Relaxed structures: MgCl2 on antimonene

In the stack, the two sheets are strained by up to about 3% to share a cell.

The stack (Cl8Mg4Sb6), relaxed in r2SCAN+rVV10:
18
Lattice="7.1468 0 0 -3.5734 6.1893 0 0 0 22.2949" pbc="T T F"
Sb 3.572 2.061 7.008
Sb -0.001 4.124 7.005
Sb 3.572 6.186 7.008
Sb -1.191 2.063 8.619
Sb 2.379 4.124 8.622
Sb -1.191 6.184 8.621
Cl 2.096 1.203 12.532
Cl 5.669 1.198 12.535
Cl 0.309 4.295 12.528
Cl 3.886 4.296 12.531
Mg 0.312 0.176 13.925
Mg 3.885 0.176 13.925
Mg -1.475 3.271 13.925
Mg 2.099 3.271 13.925
Cl 0.309 2.232 15.309
Cl 3.883 2.232 15.309
Cl -1.477 5.326 15.309
Cl 2.096 5.325 15.309
